Relaxed structures from a DFT study of an adatom of S on free-standing monolayer WS2 (2H) under 2% biaxial compression

They can include metastable forms and reference structures, such as a clean host or a free molecule. Learned potentials proposed many of the starting structures, and made any amorphous part.

A slab (S73W36, charge -2), relaxed in HSE06:
109
Lattice="18.5744 0 0 -9.2872 16.0859 0 0 0 19" pbc="T T F"
S 7.74 15.192 6.792
S -0.003 1.759 6.919
S 3.098 1.788 6.902
S 6.191 1.786 6.898
S 9.288 1.787 6.898
S 12.381 1.789 6.903
S 15.482 1.758 6.92
S -1.548 4.45 6.907
S 1.543 4.461 6.9
S 4.643 4.468 6.898
S 7.739 4.468 6.898
S 10.836 4.468 6.898
S 13.936 4.461 6.9
S -3.095 7.146 6.902
S 0 7.146 6.902
S 3.095 7.15 6.901
S 6.191 7.15 6.898
S 9.288 7.15 6.898
S 12.384 7.15 6.9
S -4.647 9.833 6.902
S -1.548 9.83 6.9
S 1.551 9.833 6.902
S 4.647 9.838 6.9
S 7.739 9.827 6.903
S 10.832 9.838 6.9
S -6.208 12.52 6.906
S -3.099 12.513 6.902
S 0.004 12.513 6.902
S 3.112 12.52 6.906
S 6.215 12.528 6.92
S 9.264 12.528 6.92
S -7.766 15.203 6.919
S -4.652 15.191 6.9
S -1.548 15.191 6.9
S 1.557 15.191 6.9
S 4.67 15.203 6.919
W 3.102 0.013 8.486
W 12.377 0.013 8.486
W 1.562 2.68 8.486
W 4.646 2.682 8.479
W 7.74 2.68 8.478
W 10.833 2.682 8.479
W 13.917 2.68 8.486
W 17.027 2.669 8.491
W -3.092 5.356 8.483
W -0.003 5.356 8.483
W 3.093 5.36 8.479
W 6.191 5.362 8.478
W 9.288 5.362 8.478
W 12.386 5.36 8.479
W -4.643 8.043 8.48
W -1.548 8.043 8.48
W 1.548 8.043 8.48
W 4.644 8.046 8.479
W 7.74 8.04 8.48
W 10.835 8.046 8.479
W -6.195 10.73 8.483
W -3.096 10.724 8.48
W 0 10.724 8.48
W 3.099 10.73 8.483
W 6.2 10.712 8.486
W 9.279 10.712 8.486
W -4.65 13.405 8.483
W -1.548 13.405 8.48
W 1.555 13.405 8.483
W 4.654 13.411 8.491
W 10.825 13.411 8.491
W 7.74 13.514 8.502
W 6.286 16.031 8.501
W 9.193 16.031 8.501
W -3.099 16.084 8.479
W 0.003 16.084 8.479
S 0.005 1.774 10.071
S 3.103 1.791 10.064
S 6.193 1.788 10.059
S 9.286 1.788 10.06
S 12.376 1.791 10.064
S 15.474 1.774 10.071
S -1.548 4.457 10.065
S 1.547 4.465 10.065
S 4.645 4.468 10.06
S 7.739 4.468 10.057
S 10.834 4.468 10.06
S 13.933 4.465 10.065
S -3.095 7.148 10.06
S 0 7.148 10.06
S 3.096 7.149 10.058
S 6.192 7.148 10.06
S 9.287 7.148 10.06
S 12.383 7.149 10.058
S -4.645 9.831 10.06
S -1.548 9.83 10.06
S 1.549 9.831 10.06
S 4.645 9.833 10.065
S 7.739 9.821 10.065
S 10.834 9.833 10.065
S -6.201 12.517 10.065
S -3.097 12.512 10.06
S 0.002 12.512 10.06
S 3.105 12.517 10.065
S 6.206 12.515 10.072
S 9.274 12.515 10.071
S -7.749 15.202 10.071
S -4.647 15.192 10.065
S -1.548 15.192 10.057
S 1.551 15.192 10.065
S 4.654 15.202 10.071
S 7.74 15.194 10.203
S 7.74 15.195 12.208

A slab (S73W36), relaxed in rev-vdW-DF2:
109
Lattice="18.6587 0 0 -9.3293 16.1589 0 0 0 19" pbc="T T F"
S 0.002 1.808 6.948
S 15.547 1.808 6.948
S 6.21 12.561 6.948
S 9.339 12.561 6.948
S -7.763 15.257 6.948
S 4.653 15.257 6.948
S 3.11 1.796 6.962
S 6.22 1.795 6.963
S 9.329 1.795 6.963
S 12.439 1.796 6.962
S -1.555 4.491 6.965
S 1.556 4.493 6.963
S 4.665 4.489 6.963
S 7.774 4.489 6.963
S 10.884 4.489 6.963
S 13.993 4.493 6.963
S -3.109 7.183 6.966
S 0 7.183 6.966
S 3.109 7.182 6.965
S 6.219 7.181 6.963
S 9.33 7.181 6.963
S 12.44 7.182 6.965
S -4.663 9.875 6.966
S -1.555 9.875 6.968
S 1.553 9.874 6.966
S 4.661 9.872 6.963
S 7.775 9.875 6.962
S 10.887 9.872 6.963
S -6.217 12.567 6.964
S -3.109 12.567 6.966
S -0.001 12.567 6.966
S 3.107 12.567 6.964
S -4.661 15.26 6.963
S -1.555 15.26 6.965
S 1.551 15.26 6.963
S 7.774 15.261 6.972
W 0.024 0.014 8.545
W 15.524 0.014 8.545
W 7.774 13.438 8.545
W 6.22 0.001 8.562
W 9.329 0 8.562
W 1.552 2.695 8.557
W 4.665 2.693 8.56
W 7.775 2.693 8.562
W 10.884 2.693 8.561
W 13.997 2.696 8.558
W 17.104 2.689 8.556
W -3.111 5.387 8.563
W 0.001 5.387 8.563
W 3.11 5.386 8.562
W 6.22 5.386 8.561
W 9.329 5.386 8.562
W 12.439 5.386 8.562
W -4.664 8.08 8.565
W -1.555 8.079 8.566
W 1.555 8.08 8.565
W 4.665 8.079 8.562
W 7.774 8.08 8.56
W 10.884 8.079 8.562
W -6.219 10.772 8.563
W -3.11 10.773 8.566
W 0 10.773 8.566
W 3.11 10.771 8.563
W 6.216 10.774 8.557
W 9.333 10.774 8.557
W -4.664 13.466 8.563
W -1.555 13.465 8.565
W 1.554 13.466 8.563
W 4.668 13.468 8.556
W 10.881 13.468 8.556
W -6.219 16.155 8.557
W 3.109 16.155 8.558
S 7.775 15.261 10.099
S 0.001 1.793 10.156
S 3.108 1.795 10.156
S 6.219 1.796 10.16
S 9.33 1.796 10.16
S 12.441 1.795 10.156
S 15.548 1.793 10.156
S -1.555 4.483 10.158
S 1.556 4.487 10.16
S 4.665 4.488 10.16
S 7.774 4.489 10.16
S 10.884 4.488 10.16
S 13.993 4.488 10.16
S -3.11 7.181 10.163
S 0 7.181 10.163
S 3.111 7.181 10.162
S 6.221 7.182 10.16
S 9.328 7.182 10.16
S 12.438 7.181 10.161
S -4.666 9.875 10.163
S -1.555 9.875 10.164
S 1.556 9.875 10.163
S 4.666 9.875 10.16
S 7.774 9.877 10.156
S 10.883 9.875 10.16
S -6.224 12.571 10.158
S -3.111 12.569 10.163
S 0.001 12.569 10.163
S 3.114 12.571 10.158
S 6.222 12.568 10.156
S 9.327 12.568 10.156
S -7.776 15.263 10.156
S -4.665 15.262 10.16
S -1.555 15.262 10.161
S 1.556 15.262 10.16
S 4.666 15.263 10.156
S 7.775 15.262 12.052

A slab (S73W36, charge -1, net moment 1 μB), relaxed in rev-vdW-DF2:
109
Lattice="18.6587 0 0 -9.3293 16.1589 0 0 0 19" pbc="T T F"
S -0.002 1.793 6.913
S 3.11 1.795 6.919
S 6.219 1.795 6.919
S 9.33 1.796 6.919
S 12.44 1.796 6.919
S 15.551 1.794 6.913
S -1.554 4.485 6.92
S 1.554 4.488 6.919
S 4.665 4.487 6.919
S 7.774 4.487 6.918
S 10.883 4.488 6.919
S 13.996 4.489 6.919
S -3.109 7.183 6.921
S 0 7.183 6.921
S 3.109 7.182 6.921
S 6.22 7.181 6.919
S 9.328 7.18 6.919
S 12.44 7.182 6.92
S -4.663 9.875 6.921
S -1.554 9.875 6.919
S 1.555 9.875 6.921
S 4.664 9.876 6.919
S 7.775 9.874 6.918
S 10.885 9.876 6.918
S -6.223 12.569 6.92
S -3.109 12.568 6.921
S 0 12.568 6.921
S 3.114 12.57 6.92
S 6.222 12.571 6.913
S 9.328 12.57 6.913
S -7.778 15.26 6.913
S -4.666 15.259 6.92
S -1.554 15.26 6.921
S 1.557 15.26 6.92
S 4.669 15.261 6.913
S 7.775 15.262 6.872
W 3.109 0.001 8.517
W 6.219 -0.001 8.518
W 9.331 0 8.518
W 12.441 0.002 8.516
W 1.556 2.692 8.516
W 4.664 2.692 8.517
W 7.774 2.694 8.518
W 10.885 2.693 8.517
W 13.993 2.693 8.516
W 17.104 2.687 8.516
W -3.107 5.386 8.518
W -0.002 5.385 8.519
W 3.11 5.385 8.518
W 6.221 5.384 8.518
W 9.327 5.384 8.518
W 12.439 5.386 8.518
W -4.664 8.08 8.519
W -1.554 8.082 8.52
W 1.555 8.08 8.519
W 4.665 8.08 8.518
W 7.774 8.079 8.517
W 10.884 8.08 8.518
W -6.219 10.774 8.518
W -3.108 10.772 8.52
W -0.001 10.772 8.52
W 3.11 10.775 8.518
W 6.222 10.771 8.516
W 9.328 10.77 8.516
W -4.667 13.464 8.519
W -1.554 13.465 8.519
W 1.558 13.465 8.519
W 4.671 13.469 8.514
W 7.775 13.494 8.51
W 10.879 13.468 8.515
W 6.244 16.146 8.51
W 9.306 16.145 8.509
S -0.001 1.788 10.117
S 3.109 1.794 10.115
S 6.218 1.796 10.117
S 9.331 1.796 10.117
S 12.441 1.795 10.114
S 15.55 1.788 10.116
S -1.555 4.481 10.116
S 1.554 4.486 10.116
S 4.666 4.486 10.117
S 7.774 4.488 10.118
S 10.883 4.487 10.117
S 13.996 4.487 10.117
S -3.109 7.182 10.118
S 0 7.181 10.118
S 3.111 7.181 10.116
S 6.221 7.181 10.117
S 9.327 7.181 10.117
S 12.439 7.181 10.116
S -4.665 9.875 10.118
S -1.554 9.875 10.119
S 1.556 9.876 10.118
S 4.667 9.878 10.116
S 7.774 9.875 10.114
S 10.883 9.877 10.116
S -6.227 12.571 10.116
S -3.11 12.568 10.118
S 0.002 12.569 10.118
S 3.118 12.573 10.115
S 6.226 12.573 10.116
S 9.323 12.572 10.116
S -7.782 15.263 10.117
S -4.668 15.261 10.116
S -1.554 15.261 10.116
S 1.56 15.261 10.116
S 4.673 15.264 10.116
S 7.775 15.262 10.132
S 7.776 15.264 12.128

A slab (S73W36, charge -2), relaxed in rev-vdW-DF2:
109
Lattice="18.6587 0 0 -9.3293 16.1589 0 0 0 19" pbc="T T F"
S 7.774 15.261 6.78
S -0.003 1.776 6.888
S 3.111 1.796 6.882
S 6.219 1.797 6.878
S 9.33 1.797 6.878
S 12.438 1.796 6.882
S 15.551 1.776 6.888
S -1.555 4.475 6.883
S 1.55 4.485 6.878
S 4.666 4.487 6.878
S 7.774 4.489 6.878
S 10.883 4.487 6.878
S 13.998 4.485 6.878
S -3.11 7.181 6.881
S 0 7.181 6.881
S 3.109 7.182 6.881
S 6.221 7.181 6.878
S 9.328 7.181 6.878
S 12.439 7.182 6.881
S -4.666 9.876 6.881
S -1.555 9.875 6.877
S 1.556 9.876 6.881
S 4.665 9.88 6.879
S 7.774 9.873 6.882
S 10.883 9.88 6.878
S -6.231 12.575 6.883
S -3.111 12.568 6.881
S 0.001 12.569 6.881
S 3.121 12.575 6.883
S 6.235 12.58 6.888
S 9.313 12.58 6.888
S -7.793 15.269 6.888
S -4.67 15.259 6.878
S -1.555 15.261 6.881
S 1.56 15.259 6.879
S 4.683 15.269 6.888
W 3.114 0.007 8.481
W 6.217 -0.001 8.478
W 9.332 -0.001 8.478
W 12.434 0.008 8.481
W 1.563 2.693 8.481
W 4.665 2.694 8.478
W 7.774 2.695 8.478
W 10.883 2.694 8.478
W 13.985 2.693 8.481
W 17.103 2.682 8.482
W -3.106 5.382 8.48
W -0.004 5.382 8.479
W 3.108 5.384 8.477
W 6.221 5.385 8.478
W 9.327 5.385 8.478
W 12.441 5.384 8.478
W -4.664 8.08 8.478
W -1.555 8.082 8.478
W 1.554 8.08 8.478
W 4.665 8.082 8.478
W 7.774 8.078 8.478
W 10.883 8.082 8.478
W -6.221 10.778 8.48
W -3.108 10.771 8.478
W -0.003 10.771 8.478
W 3.111 10.778 8.48
W 6.224 10.765 8.481
W 9.325 10.765 8.481
W -4.671 13.464 8.479
W -1.555 13.465 8.478
W 1.56 13.464 8.48
W 4.674 13.471 8.482
W 10.875 13.471 8.482
W 7.774 13.553 8.485
W 6.295 16.115 8.485
W 9.254 16.116 8.485
S 0.001 1.782 10.082
S 3.112 1.797 10.077
S 6.219 1.798 10.078
S 9.33 1.798 10.078
S 12.437 1.797 10.077
S 15.548 1.782 10.082
S -1.555 4.477 10.079
S 1.552 4.486 10.08
S 4.666 4.487 10.078
S 7.774 4.489 10.078
S 10.882 4.487 10.078
S 13.997 4.486 10.08
S -3.11 7.181 10.077
S -0.001 7.181 10.077
S 3.11 7.181 10.074
S 6.222 7.181 10.078
S 9.327 7.181 10.078
S 12.438 7.181 10.074
S -4.665 9.876 10.077
S -1.555 9.875 10.078
S 1.555 9.876 10.077
S 4.665 9.878 10.08
S 7.774 9.872 10.077
S 10.883 9.878 10.08
S -6.23 12.574 10.079
S -3.111 12.568 10.077
S 0.001 12.568 10.077
S 3.12 12.574 10.079
S 6.232 12.574 10.082
S 9.317 12.574 10.082
S -7.786 15.269 10.082
S -4.669 15.26 10.08
S -1.555 15.262 10.074
S 1.558 15.26 10.08
S 4.676 15.269 10.082
S 7.775 15.261 10.182
S 7.777 15.262 12.22
